Relaxed surfaces of Br19Cs18 (P2/m)

Miller indices refer to the conventional cell with roughly a = 17.9 Å, b = 4.3 Å, c = 40.1 Å, beta = 91.6°. A slab's termination, or an adsorbate's site, needn't be the most stable one. Unless it was free, the lattice is the bulk crystal's, which may come from another functional.

A (001) slab (38 Br and 36 Cs atoms), relaxed in r2SCAN+rVV10 with the first 59 atoms held:
74
Lattice="4.2882 0 0 0 17.9059 0 0 0 53.9996" pbc="T T F"
Br 0 9.849 12.549
Br 0 3.973 12.562
Cs 2.144 6.893 12.576
Cs 2.144 12.756 12.571
Br 0 15.688 12.696
Br 0 0.912 15.543
Cs 2.144 3.901 15.55
Br 0 6.893 15.572
Cs 2.144 9.857 15.574
Br 0 12.846 15.562
Cs 2.144 15.852 15.628
Cs 2.144 0.928 18.582
Br 0 3.901 18.59
Cs 2.144 6.88 18.591
Br 0 9.869 18.597
Cs 2.144 12.847 18.596
Br 0 15.838 18.614
Br 0 0.918 21.606
Cs 2.144 3.901 21.608
Br 0 6.884 21.61
Cs 2.144 9.866 21.612
Br 0 12.852 21.611
Cs 2.144 15.84 21.619
Cs 2.144 0.917 24.626
Br 0 3.9 24.627
Cs 2.144 6.884 24.627
Br 0 9.868 24.628
Cs 2.144 12.853 24.628
Br 0 15.838 24.631
Br 0 0.916 27.643
Cs 2.144 3.9 27.644
Br 0 6.884 27.644
Cs 2.144 9.868 27.645
Br 0 12.853 27.645
Cs 2.144 15.837 27.646
Cs 2.144 0.915 30.66
Br 0 3.9 30.661
Cs 2.144 6.884 30.66
Br 0 9.868 30.661
Cs 2.144 12.852 30.661
Br 0 15.836 30.662
Br 0 0.914 33.674
Cs 2.144 3.9 33.677
Br 0 6.884 33.677
Cs 2.144 9.869 33.678
Br 0 12.852 33.678
Cs 2.144 15.835 33.679
Cs 2.144 0.912 36.687
Br 0 3.9 36.694
Cs 2.144 6.886 36.693
Br 0 9.868 36.695
Cs 2.144 12.851 36.697
Br 0 15.834 36.699
Br 0 0.915 39.691
Cs 2.144 3.905 39.709
Br 0 6.883 39.709
Cs 2.144 9.872 39.715
Br 0 12.852 39.715
Cs 2.144 15.825 39.723
Br 0 0.578 8.309
Br 0 17.08 10.248
Cs 2.144 1.106 12.441
Cs 2.144 0.916 42.726
Br 0 3.899 42.734
Cs 2.144 6.884 42.737
Br 0 9.868 42.74
Cs 2.144 12.851 42.745
Br 0 15.836 42.74
Br 0 0.916 45.732
Cs 2.144 3.898 45.707
Br 0 6.883 45.738
Cs 2.144 9.867 45.714
Br 0 12.853 45.743
Cs 2.144 15.84 45.713

A (212) slab (114 Br and 108 Cs atoms), relaxed in r2SCAN+rVV10 with the first 76 atoms held:
222
Lattice="19.8539 0 0 2.6645 40.8 0 0 0 27.3746" pbc="T T F"
Cs 8.995 3.904 11.609
Cs 8.153 31.519 12.032
Br 21.695 34.64 12.016
Cs 15.375 37.677 11.978
Br 19.841 16.101 12.144
Cs 13.531 19.183 12.12
Br 7.222 22.267 12.098
Cs 20.765 25.354 12.075
Br 14.457 28.438 12.053
Cs 18.927 6.893 12.227
Br 12.605 9.931 12.189
Cs 6.297 13.011 12.165
Br 5.436 3.754 12.264
Cs 18.074 34.503 12.644
Br 11.783 37.57 12.626
Cs 3.604 22.136 12.729
Br 17.148 25.223 12.706
Cs 10.841 28.305 12.684
Br 4.53 31.372 12.657
Br 15.29 6.7 12.836
Cs 8.984 9.795 12.817
Br 2.68 12.878 12.797
Cs 16.223 15.969 12.774
Br 9.913 19.052 12.752
Cs 1.856 3.555 12.9
Cs 13.531 25.093 13.338
Br 7.222 28.177 13.315
Cs 20.755 31.274 13.29
Br 14.449 34.352 13.267
Cs 8.235 37.413 13.286
Cs 18.917 12.761 13.431
Br 12.605 15.839 13.406
Cs 6.296 18.922 13.383
Br 19.84 22.008 13.36
Br 17.853 3.644 13.46
Cs 11.669 6.581 13.468
Br 5.37 9.664 13.45
Br 19.193 1.026 13.575
Br 3.325 39.774 13.799
Cs 3.601 28.039 13.944
Br 17.148 31.136 13.924
Cs 10.849 34.219 13.907
Br 4.665 37.156 13.915
Cs 8.987 15.707 14.037
Br 2.678 18.791 14.014
Cs 16.222 21.878 13.992
Br 9.913 24.961 13.969
Cs 14.283 3.387 14.088
Br 8.069 6.448 14.107
Cs 1.763 9.526 14.085
Br 15.296 12.623 14.059
Br 7.228 34.1 14.539
Cs 20.663 37.245 14.475
Cs 18.914 18.664 14.646
Br 12.605 21.747 14.623
Cs 6.296 24.831 14.6
Br 19.838 27.922 14.578
Cs 13.535 31.005 14.558
Br 10.736 3.23 14.748
Cs 4.444 6.297 14.731
Br 17.989 9.428 14.718
Cs 11.677 12.495 14.69
Br 5.37 15.577 14.668
Cs 3.591 33.907 15.148
Br 17.082 37.046 15.11
Br 2.677 24.699 15.231
Cs 16.222 27.789 15.209
Br 9.913 30.869 15.186
Cs 14.365 9.281 15.343
Br 8.061 12.362 15.322
Cs 1.754 15.446 15.3
Br 15.296 18.533 15.277
Cs 8.987 21.617 15.254
Cs 7.143 3.123 15.397
Br 0.823 6.16 15.359
Cs 13.523 36.896 15.766
Cs 16.839 38.229 8.088
Br 8.572 23.002 8.331
Cs 2.191 26.051 8.332
Br 15.812 29.175 8.285
Cs 9.423 32.261 8.292
Br 3.239 35.363 8.295
Br 13.971 10.609 8.428
Cs 7.588 13.709 8.426
Br 1.338 16.83 8.374
Cs 14.812 19.881 8.381
Cs 20.289 7.575 8.481
Br 7.1 4.444 8.594
Br 13.57 38.307 8.838
Br 18.766 25.806 8.93
Br 6.148 31.97 8.891
Cs 19.753 35.028 8.939
Br 4.304 13.456 9.024
Cs 17.859 16.513 9.05
Br 11.532 19.632 8.977
Cs 5.239 22.685 9.001
Cs 12.476 28.866 8.958
Br 16.985 7.247 9.09
Cs 10.644 10.292 9.103
Cs 3.805 3.948 9.179
Br 8.995 28.973 9.529
Cs 2.702 32.06 9.546
Br 16.227 35.112 9.467
Br 14.374 16.61 9.621
Cs 8.083 19.723 9.629
Br 1.753 22.784 9.574
Cs 15.317 25.896 9.583
Cs 10.207 38.506 9.601
Br 19.943 4.388 9.747
Cs 13.481 7.263 9.706
Br 7.152 10.445 9.664
Cs 20.707 13.553 9.675
Br 1.376 1.477 9.918
Br 6.793 37.868 10.028
Br 5.461 40.243 9.993
Br 19.046 31.93 10.245
Cs 12.766 35.077 10.231
Cs 16.404 4.045 10.28
Br 4.575 19.578 10.336
Br 11.81 25.754 10.288
Cs 5.519 28.848 10.305
Cs 3.676 10.334 10.445
Br 17.197 13.403 10.385
Cs 10.899 16.515 10.398
Cs 18.132 22.691 10.353
Br 9.971 7.207 10.484
Br 9.212 34.942 10.587
Br 14.543 22.488 10.732
Cs 8.282 25.568 10.731
Br 1.925 28.661 10.679
Cs 15.517 31.724 10.696
Cs 2.878 37.933 10.66
Cs 6.461 7.049 10.826
Br 19.944 10.162 10.847
Cs 13.667 13.206 10.805
Br 7.31 16.315 10.781
Cs 20.899 19.395 10.775
Br 18.966 37.9 10.921
Br 12.832 3.929 10.958
Cs 10.873 22.408 11.149
Cs 18.111 28.577 11.11
Br 11.793 31.694 11.085
Cs 5.506 34.686 11.108
Cs 16.249 10.04 11.214
Br 9.941 13.131 11.249
Cs 3.639 16.234 11.191
Br 17.17 19.311 11.205
Br 4.55 25.478 11.157
Br 2.782 6.933 11.303
Br 12.578 27.668 16.126
Br 19.737 33.867 16.072
Br 17.968 15.322 16.218
Cs 11.646 18.391 16.225
Br 5.348 21.489 16.169
Cs 18.879 24.565 16.184
Cs 6.269 30.76 16.16
Cs 17.012 6.114 16.267
Br 10.726 9.106 16.289
Cs 4.407 12.223 16.264
Br 9.686 36.871 16.417
Br 3.553 2.9 16.454
Br 2.574 30.638 16.528
Cs 16.057 33.751 16.549
Cs 14.237 15.232 16.644
Br 7.976 18.312 16.643
Cs 1.62 21.405 16.6
Br 15.209 24.485 16.594
Cs 8.851 27.594 16.57
Cs 19.641 2.867 16.715
Cs 7.001 9.076 16.678
Br 20.593 12.139 16.695
Br 13.307 5.858 16.788
Cs 18.842 30.466 16.929
Br 12.548 33.593 16.891
Cs 4.387 18.109 17.021
Br 17.943 21.222 17.039
Cs 11.62 24.285 16.976
Br 5.321 27.397 16.99
Cs 9.752 5.723 17.144
Br 3.472 8.87 17.13
Cs 16.999 11.952 17.07
Br 10.708 15.046 17.087
Cs 6.114 36.755 17.094
Br 15.725 2.932 17.346
Br 17.057 0.557 17.382
Br 21.142 39.323 17.457
Br 2.575 36.412 17.628
Cs 14.435 21.077 17.745
Cs 1.811 27.247 17.7
Br 15.366 30.355 17.711
Cs 9.037 33.537 17.668
Cs 12.311 2.294 17.774
Cs 19.816 8.74 17.828
Br 13.523 11.827 17.846
Cs 7.201 14.904 17.792
Br 20.765 18.016 17.801
Br 8.145 24.19 17.754
Br 6.292 5.688 17.908
Cs 18.713 36.852 18.195
Cs 4.659 24.287 18.325
Cs 11.875 30.508 18.271
Br 5.534 33.553 18.284
Cs 2.765 5.772 18.436
Cs 10.042 11.934 18.416
Br 3.752 14.994 18.444
Cs 17.279 18.115 18.373
Br 10.986 21.168 18.398
Br 18.214 27.344 18.351
Br 8.948 2.493 18.536
Br 16.37 8.83 18.483
Br 15.418 36.356 18.78
Cs 14.93 27.091 18.949
Br 8.547 30.191 18.947
Cs 2.23 33.225 18.894
Cs 20.327 14.749 19.043
Br 13.946 17.798 19.044
Cs 7.707 20.919 18.994
Br 21.18 23.97 19
Br 19.28 5.437 19.08
Cs 13.095 8.539 19.083
Br 6.707 11.625 19.089
Cs 5.679 2.571 19.287

A (100) slab (38 Br and 36 Cs atoms), relaxed in r2SCAN+rVV10 with the first 25 atoms held:
74
Lattice="4.2882 0 0 0 39.9773 0 0 0 32.3246" pbc="T T F"
Br 0 3.586 12.421
Cs 2.144 33.715 14.389
Br 0 36.704 14.375
Br 0 30.676 14.476
Cs 2.144 27.659 14.564
Cs 2.144 21.626 14.737
Br 0 24.642 14.65
Br 0 18.61 14.824
Cs 2.144 15.595 14.911
Br 0 12.579 14.998
Cs 2.144 9.566 15.091
Br 0 6.534 15.179
Cs 2.144 3.546 15.355
Cs 2.144 36.774 17.294
Br 0 33.779 17.38
Br 0 27.743 17.546
Cs 2.144 30.761 17.455
Cs 2.144 24.728 17.632
Br 0 21.712 17.72
Cs 2.144 18.697 17.807
Br 0 15.682 17.894
Cs 2.144 12.667 17.983
Br 0 9.652 18.067
Cs 2.144 6.631 18.166
Br 0 3.608 18.261
Br 0 36.167 8.304
Br 0 30.366 8.507
Cs 2.144 33.291 8.469
Cs 2.144 27.395 8.6
Br 0 24.424 8.654
Br 0 18.439 8.818
Cs 2.144 21.422 8.761
Cs 2.144 15.433 8.932
Br 0 12.441 8.992
Cs 2.144 9.455 9.124
Br 0 6.453 9.235
Br 0 38.687 9.397
Cs 2.144 3.561 9.58
Br 0 0.823 10.694
Br 0 33.543 11.418
Cs 2.144 36.626 11.413
Cs 2.144 30.524 11.493
Cs 2.144 24.519 11.642
Br 0 27.529 11.572
Br 0 21.529 11.728
Cs 2.144 18.518 11.814
Br 0 15.527 11.892
Cs 2.144 12.528 11.997
Br 0 9.541 12.075
Cs 2.144 6.576 12.243
Cs 2.144 33.713 20.31
Br 0 36.751 20.304
Cs 2.144 27.759 20.547
Br 0 30.782 20.48
Br 0 24.802 20.647
Cs 2.144 21.773 20.731
Br 0 18.807 20.815
Cs 2.144 15.777 20.911
Br 0 12.818 20.977
Br 0 6.857 21.09
Cs 2.144 9.79 21.093
Cs 2.144 3.862 21.249
Cs 2.144 36.595 23.051
Cs 2.144 30.781 23.439
Br 0 33.821 23.368
Cs 2.144 24.835 23.615
Br 0 27.868 23.552
Br 0 21.894 23.725
Cs 2.144 18.858 23.786
Br 0 15.916 23.898
Br 0 4.075 24.006
Cs 2.144 12.875 23.958
Cs 2.144 6.893 24.126
Br 0 9.959 24.064

A (20-1) slab (76 Br and 72 Cs atoms), relaxed in r2SCAN+rVV10 with the first 104 atoms held:
148
Lattice="4.2882 0 0 0 81.4293 0 0 0 37.3941" pbc="T T F"
Cs 2.144 28.33 12.817
Br 0 69.05 12.823
Cs 2.144 12.953 12.857
Br 0 53.67 12.859
Br 0 15.915 13.436
Br 0 31.289 13.397
Cs 2.144 56.631 13.437
Cs 2.144 72.016 13.411
Br 0 80.606 13.396
Cs 2.144 3.459 13.929
Cs 2.144 18.877 14.014
Cs 2.144 34.258 13.965
Br 0 59.592 14.015
Br 0 75.002 13.979
Br 0 44.201 14.071
Br 0 37.228 14.536
Br 0 6.428 14.628
Br 0 21.837 14.592
Cs 2.144 47.171 14.642
Cs 2.144 62.553 14.593
Cs 2.144 77.97 14.678
Br 0 0.824 15.211
Cs 2.144 9.414 15.196
Cs 2.144 24.798 15.17
Br 0 50.14 15.21
Br 0 65.514 15.171
Br 0 27.759 15.748
Cs 2.144 68.477 15.75
Br 0 12.379 15.784
Cs 2.144 53.099 15.79
Cs 2.144 30.719 16.32
Br 0 71.439 16.328
Cs 2.144 15.343 16.363
Br 0 56.06 16.366
Br 0 18.304 16.943
Br 0 33.697 16.9
Cs 2.144 59.02 16.944
Cs 2.144 74.422 16.91
Cs 2.144 43.661 16.977
Br 0 3.033 17.156
Cs 2.144 36.65 17.385
Cs 2.144 21.265 17.522
Br 0 61.981 17.522
Cs 2.144 5.943 17.556
Br 0 46.601 17.551
Br 0 77.341 17.554
Br 0 8.871 18.142
Br 0 24.223 18.1
Cs 2.144 49.561 18.142
Cs 2.144 64.942 18.099
Cs 2.144 11.82 18.715
Cs 2.144 27.18 18.679
Br 0 52.526 18.717
Br 0 67.903 18.677
Br 0 14.776 19.294
Br 0 30.129 19.252
Cs 2.144 55.487 19.295
Cs 2.144 70.867 19.252
Cs 2.144 33.056 19.838
Br 0 43.087 19.84
Br 0 73.827 19.843
Cs 2.144 17.735 19.873
Br 0 58.448 19.873
Cs 2.144 2.349 20.009
Br 0 35.966 20.239
Cs 2.144 76.768 20.417
Br 0 5.303 20.494
Br 0 20.695 20.451
Cs 2.144 46.007 20.484
Cs 2.144 61.409 20.45
Cs 2.144 23.657 21.031
Br 0 64.369 21.028
Cs 2.144 8.28 21.074
Br 0 48.99 21.066
Br 0 11.24 21.646
Br 0 26.62 21.61
Cs 2.144 51.952 21.644
Cs 2.144 67.33 21.604
Cs 2.144 14.202 22.224
Cs 2.144 29.586 22.199
Br 0 38.176 22.183
Br 0 54.915 22.223
Br 0 70.289 22.184
Cs 2.144 42.459 22.716
Br 0 17.162 22.802
Br 0 32.572 22.766
Cs 2.144 57.876 22.801
Cs 2.144 73.258 22.752
Br 0 1.771 22.858
Br 0 76.228 23.324
Cs 2.144 4.741 23.429
Cs 2.144 20.123 23.38
Br 0 45.427 23.416
Br 0 60.837 23.38
Cs 2.144 35.54 23.466
Br 0 7.71 23.997
Br 0 23.084 23.958
Br 0 39.823 23.998
Cs 2.144 48.413 23.983
Cs 2.144 63.798 23.957
Cs 2.144 26.047 24.537
Br 0 66.759 24.535
Cs 2.144 10.67 24.577
Br 0 51.379 24.571
Cs 2.144 5.054 8.425
Br 0 45.653 8.443
Br 0 7.804 8.731
Cs 2.144 48.478 8.831
Cs 2.144 10.733 9.349
Br 0 51.41 9.353
Br 0 13.588 9.91
Cs 2.144 54.295 9.953
Cs 2.144 16.542 10.54
Br 0 57.247 10.509
Br 0 4.267 11.03
Br 0 19.454 11.079
Cs 2.144 60.173 11.111
Cs 2.144 44.835 11.189
Cs 2.144 22.426 11.687
Br 0 63.141 11.659
Cs 2.144 7.16 11.785
Br 0 47.827 11.761
Br 0 10.046 12.239
Br 0 25.345 12.236
Cs 2.144 50.752 12.277
Cs 2.144 66.076 12.271
Cs 2.144 54.353 25.123
Cs 2.144 69.677 25.117
Br 0 13.655 25.158
Br 0 28.954 25.156
Cs 2.144 31.84 25.609
Br 0 72.602 25.634
Cs 2.144 16.574 25.707
Br 0 57.288 25.735
Cs 2.144 75.594 26.205
Br 0 19.546 26.315
Cs 2.144 60.256 26.283
Br 0 34.733 26.364
Cs 2.144 22.458 26.854
Br 0 63.181 26.885
Cs 2.144 66.133 27.441
Br 0 25.412 27.484
Cs 2.144 28.266 28.045
Br 0 69.019 28.041
Cs 2.144 71.951 28.564
Br 0 31.196 28.663
Cs 2.144 33.946 28.97
Br 0 74.776 28.951

A (100) slab (38 Br and 36 Cs atoms), relaxed in r2SCAN+rVV10 with the first 26 atoms held:
74
Lattice="4.2882 0 0 0 39.9773 0 0 0 32.2913" pbc="T T F"
Br 0 36.391 14.03
Cs 2.144 33.464 14.279
Cs 2.144 27.477 14.44
Br 0 30.48 14.351
Br 0 24.466 14.525
Cs 2.144 21.452 14.611
Br 0 18.437 14.697
Cs 2.144 15.421 14.783
Cs 2.144 9.379 14.947
Br 0 12.402 14.869
Cs 2.144 3.292 15.02
Br 0 6.342 15.05
Br 0 38.974 15.441
Br 0 1.003 16.85
Br 0 33.635 17.242
Cs 2.144 30.598 17.345
Cs 2.144 36.685 17.272
Br 0 27.575 17.422
Cs 2.144 24.557 17.509
Br 0 21.54 17.594
Cs 2.144 18.525 17.68
Br 0 15.512 17.767
Br 0 9.497 17.94
Cs 2.144 12.501 17.852
Cs 2.144 6.513 18.013
Br 0 3.586 18.261
Cs 2.144 33.165 8.248
Br 0 30.144 8.347
Br 0 35.97 8.298
Br 0 24.222 8.522
Cs 2.144 27.228 8.462
Cs 2.144 21.269 8.635
Br 0 18.262 8.695
Cs 2.144 15.308 8.804
Br 0 12.301 8.866
Br 0 6.379 9.02
Cs 2.144 9.387 8.974
Cs 2.144 3.614 9.295
Cs 2.144 36.257 11.025
Cs 2.144 30.336 11.316
Br 0 33.277 11.322
Br 0 27.323 11.446
Cs 2.144 24.353 11.509
Br 0 21.344 11.605
Cs 2.144 18.365 11.691
Br 0 15.355 11.768
Br 0 9.373 11.93
Cs 2.144 12.388 11.878
Br 0 3.418 12.023
Cs 2.144 6.435 12.113
Cs 2.144 33.542 20.179
Br 0 36.559 20.268
Cs 2.144 27.589 20.413
Br 0 30.604 20.362
Br 0 24.622 20.524
Cs 2.144 21.612 20.6
Br 0 18.634 20.686
Br 0 12.655 20.845
Cs 2.144 15.624 20.782
Br 0 6.701 20.969
Cs 2.144 9.642 20.975
Cs 2.144 3.72 21.266
Cs 2.144 36.363 22.996
Cs 2.144 30.59 23.318
Br 0 33.598 23.271
Br 0 27.676 23.425
Cs 2.144 24.669 23.487
Br 0 21.716 23.597
Cs 2.144 18.708 23.656
Cs 2.144 12.749 23.829
Br 0 15.755 23.77
Br 0 9.833 23.944
Br 0 4.007 23.993
Cs 2.144 6.812 24.043

A (113) slab (114 Br and 108 Cs atoms), relaxed in r2SCAN+rVV10 with the first 86 atoms held:
222
Lattice="18.4123 0 0 1.8743 41.9544 0 0 0 28.152" pbc="T T F"
Cs 9.202 34.651 11.925
Br 18.4 34.681 11.933
Br 3.864 2.947 12.018
Cs 12.905 2.967 11.983
Br 1.889 18.798 11.961
Cs 11.095 18.8 11.962
Br 0.887 6.003 12.247
Cs 8.193 21.884 12.218
Br 17.398 21.886 12.219
Cs 6.383 37.717 12.197
Br 15.424 37.738 12.162
Cs 10.086 6.033 12.255
Cs 7.19 9.118 12.513
Br 16.401 9.14 12.521
Cs 5.291 24.969 12.475
Br 14.496 24.97 12.475
Cs 2.385 28.048 12.729
Br 11.594 28.056 12.732
Cs 4.293 12.203 12.771
Br 13.497 12.206 12.772
Cs 1.391 15.289 13.029
Br 10.596 15.292 13.029
Br 8.692 31.137 12.988
Cs 17.886 31.152 12.99
Cs 0.503 2.457 13.331
Br 9.579 2.518 13.318
Br 7.693 18.376 13.285
Cs 16.9 18.377 13.286
Br 5.796 34.239 13.252
Cs 14.995 34.251 13.254
Br 4.791 21.461 13.542
Cs 13.997 21.462 13.542
Br 3.033 37.171 13.495
Cs 12.085 37.296 13.496
Br 6.703 5.607 13.582
Cs 15.915 5.66 13.601
Br 3.793 8.693 13.838
Cs 12.993 8.7 13.838
Br 1.888 24.543 13.798
Cs 11.095 24.547 13.8
Br 20.001 39.696 13.939
Br 0.893 11.778 14.095
Cs 10.094 11.784 14.096
Cs 8.195 27.63 14.056
Br 17.396 27.636 14.057
Br 18.575 41.672 14.213
Cs 5.296 30.714 14.314
Br 14.496 30.72 14.314
Cs 7.194 14.867 14.352
Br 16.401 14.871 14.354
Cs 4.292 17.952 14.61
Br 13.498 17.953 14.61
Cs 2.374 33.754 14.551
Br 11.586 33.807 14.57
Cs 6.204 2.118 14.656
Br 15.256 2.243 14.657
Br 8.711 36.896 14.834
Cs 17.786 36.957 14.821
Cs 3.294 5.163 14.898
Br 12.493 5.175 14.9
Cs 1.389 21.036 14.866
Br 10.596 21.038 14.867
Br 7.693 24.122 15.123
Cs 16.898 24.125 15.123
Cs 0.403 8.262 15.162
Br 9.598 8.276 15.164
Br 6.695 11.358 15.42
Cs 15.904 11.366 15.423
Br 4.792 27.208 15.38
Cs 13.996 27.211 15.381
Br 1.888 30.274 15.631
Cs 11.099 30.296 15.639
Br 3.793 14.443 15.677
Cs 12.998 14.445 15.677
Br 0.891 17.528 15.933
Cs 10.096 17.53 15.934
Cs 8.203 33.38 15.897
Br 17.402 33.41 15.905
Br 2.865 1.676 15.99
Cs 11.906 1.697 15.955
Br 14.425 36.467 16.134
Br 18.301 4.733 16.219
Cs 9.087 4.763 16.227
Cs 7.194 20.614 16.19
Br 16.4 20.615 16.191
Cs 5.384 36.446 16.169
Cs 7.877 37.949 7.909
Br 16.094 38.561 8.019
Br 18.419 22.611 8.333
Cs 11.123 6.57 8.41
Br 1.92 6.716 8.384
Cs 9.211 22.533 8.374
Cs 8.021 9.975 8.634
Br 17.241 10.041 8.587
Cs 6.104 25.9 8.594
Br 15.338 25.968 8.551
Br 14.313 13.243 8.837
Cs 3.142 29.081 8.845
Br 12.404 29.146 8.811
Cs 5.061 13.19 8.876
Br 9.419 32.345 9.111
Cs 2.076 16.406 9.205
Br 11.34 16.454 9.163
Cs 18.567 32.288 9.178
Br 4.56 38.438 9.158
Br 10.539 3.472 9.434
Br 8.435 19.497 9.439
Br 6.531 35.329 9.434
Cs 1.378 3.564 9.512
Cs 17.588 19.533 9.483
Br 5.809 22.665 9.53
Cs 15.763 35.465 9.455
Br 7.747 6.722 9.567
Cs 16.98 6.757 9.598
Cs 15.036 22.704 9.568
Cs 13.048 38.69 9.652
Br 2.954 25.851 9.841
Br 3.053 40.583 9.756
Br 4.874 9.964 9.883
Cs 14.119 10.003 9.927
Cs 12.212 25.899 9.89
Br 1.964 13.117 10.13
Cs 9.316 29.041 10.135
Br 18.46 28.998 10.099
Cs 11.225 13.162 10.171
Br 18.062 0.565 10.281
Br 15.511 32.081 10.419
Cs 8.28 16.207 10.494
Br 17.437 16.176 10.468
Cs 6.365 32.056 10.48
Cs 3.292 35.307 10.644
Cs 7.311 3.345 10.721
Br 12.535 35.295 10.655
Cs 18.137 39.466 10.711
Br 16.41 3.379 10.811
Br 14.44 19.333 10.784
Cs 5.276 19.357 10.803
Cs 17.891 25.402 10.841
Br 9.662 38.445 10.804
Cs 4.276 6.536 10.946
Cs 1.397 9.504 10.865
Br 10.599 9.494 10.919
Cs 2.342 22.45 10.896
Br 11.559 22.404 10.902
Br 8.687 25.382 10.871
Br 13.479 6.496 10.951
Br 7.726 12.612 11.146
Cs 16.945 12.629 11.122
Br 5.809 28.485 11.12
Cs 15.028 28.524 11.106
Cs 14.038 15.782 11.345
Br 2.906 31.663 11.318
Cs 12.128 31.692 11.301
Br 4.817 15.761 11.372
Br 15.383 7.751 16.834
Cs 4.251 23.632 16.807
Br 13.473 23.652 16.78
Cs 6.161 7.722 16.851
Cs 3.261 10.89 17.046
Br 12.48 10.929 17.032
Cs 1.344 26.785 17.03
Br 10.563 26.801 17.006
Br 6.73 17.01 17.25
Br 7.69 29.92 17.233
Br 4.811 32.918 17.201
Cs 14.013 32.877 17.206
Br 8.627 0.969 17.348
Br 9.602 14.031 17.281
Cs 18.811 14.012 17.311
Cs 15.947 16.964 17.256
Cs 13.013 20.057 17.349
Cs 16.892 29.91 17.287
Br 1.88 36.035 17.341
Br 3.849 20.081 17.368
Cs 10.979 36.069 17.431
Cs 2.027 41.902 17.441
Br 5.755 4.119 17.497
Cs 14.997 4.107 17.508
Br 2.778 7.333 17.733
Cs 11.924 7.358 17.672
Cs 10.009 23.207 17.658
Br 19.265 23.238 17.684
Br 18.639 38.849 17.871
Cs 8.973 10.372 18.017
Cs 7.064 26.252 17.981
Br 16.325 26.297 18.022
Br 18.241 10.415 18.053
Cs 4.17 29.411 18.225
Cs 6.077 13.514 18.262
Br 15.335 13.563 18.311
Br 13.415 29.45 18.269
Br 17.11 40.785 18.396
Cs 5.241 0.723 18.5
Cs 3.253 16.71 18.584
Br 12.481 16.749 18.622
Br 10.542 32.692 18.585
Cs 19.721 32.657 18.554
Cs 16.911 35.85 18.64
Cs 2.527 3.949 18.697
Br 11.758 4.085 18.718
Br 9.854 19.916 18.713
Cs 19.114 19.881 18.669
Br 7.75 35.941 18.718
Cs 16.213 23.008 18.947
Br 13.729 0.976 18.994
Br 8.87 7.069 19.041
Cs 18.135 7.126 18.974
Br 6.95 22.96 18.989
Br 5.885 10.267 19.341
Cs 15.147 10.333 19.307
Br 3.976 26.171 19.315
Cs 13.228 26.224 19.276
Cs 10.268 29.439 19.518
Br 2.951 13.446 19.601
Cs 12.186 13.514 19.558
Br 19.461 29.372 19.565
Cs 7.166 32.844 19.742
Br 18.283 16.802 19.819
Cs 9.078 16.881 19.778
Br 16.369 32.698 19.768
Br 2.195 0.852 20.133
Cs 10.412 1.465 20.243
